Relaxed surfaces of La15Pt44B16 (P4/mmm)

Miller indices refer to the conventional cell with roughly a = 4.0 Å, c = 77.1 Å. A slab's termination, or an adsorbate's site, needn't be the most stable one. Unless it was free, the lattice is the bulk crystal's, which may come from another functional.

A (001) slab (16 B, 15 La and 44 Pt atoms), relaxed in r2SCAN with the first 64 atoms held:
75
Lattice="4.041 0 0 0 4.041 0 0 0 90.9839" pbc="T T F"
La 0 0 13.028
Pt 2.02 2.02 13.586
Pt 2.02 0 15.66
Pt 0 2.02 15.66
B 2.02 2.02 16.59
La 0 0 18.154
Pt 2.02 2.02 18.713
Pt 2.02 0 20.779
Pt 0 2.02 20.779
B 2.02 2.02 21.726
La 0 0 23.28
Pt 2.02 2.02 23.85
Pt 2.02 0 25.918
Pt 0 2.02 25.918
B 2.02 2.02 26.863
La 0 0 28.415
Pt 2.02 2.02 28.986
Pt 2.02 0 31.054
Pt 0 2.02 31.054
B 2.02 2.02 31.995
La 0 0 33.557
Pt 2.02 2.02 34.12
Pt 2.02 0 36.187
Pt 0 2.02 36.187
B 2.02 2.02 37.129
La 0 0 38.709
Pt 2.02 2.02 39.249
Pt 2.02 0 41.311
Pt 0 2.02 41.311
B 2.02 2.02 42.273
La 0 0 43.841
Pt 2.02 2.02 44.373
Pt 2.02 0 46.341
Pt 0 2.02 46.341
Pt 2.02 2.02 48.308
La 0 0 48.84
B 2.02 2.02 50.408
Pt 2.02 0 51.37
Pt 0 2.02 51.37
Pt 2.02 2.02 53.433
La 0 0 53.972
B 2.02 2.02 55.552
Pt 2.02 0 56.494
Pt 0 2.02 56.494
Pt 2.02 2.02 58.561
La 0 0 59.125
B 2.02 2.02 60.686
Pt 2.02 0 61.628
Pt 0 2.02 61.628
Pt 2.02 2.02 63.696
La 0 0 64.266
B 2.02 2.02 65.819
Pt 2.02 0 66.763
Pt 0 2.02 66.763
Pt 2.02 2.02 68.831
La 0 0 69.401
B 2.02 2.02 70.955
Pt 2.02 0 71.902
Pt 0 2.02 71.902
Pt 2.02 2.02 73.968
La 0 0 74.527
B 2.02 2.02 76.092
Pt 2.02 0 77.021
Pt 0 2.02 77.021
La 2.02 2.02 8.064
B 0 0 9.304
Pt 2.02 0 10.384
Pt 0 2.02 10.384
B 2.02 2.02 11.514
Pt 2.02 2.02 79.109
La 0 0 79.624
B 2.02 2.02 81.213
Pt 2.02 0 82.291
Pt 0 2.02 82.291
B 0 0 82.807
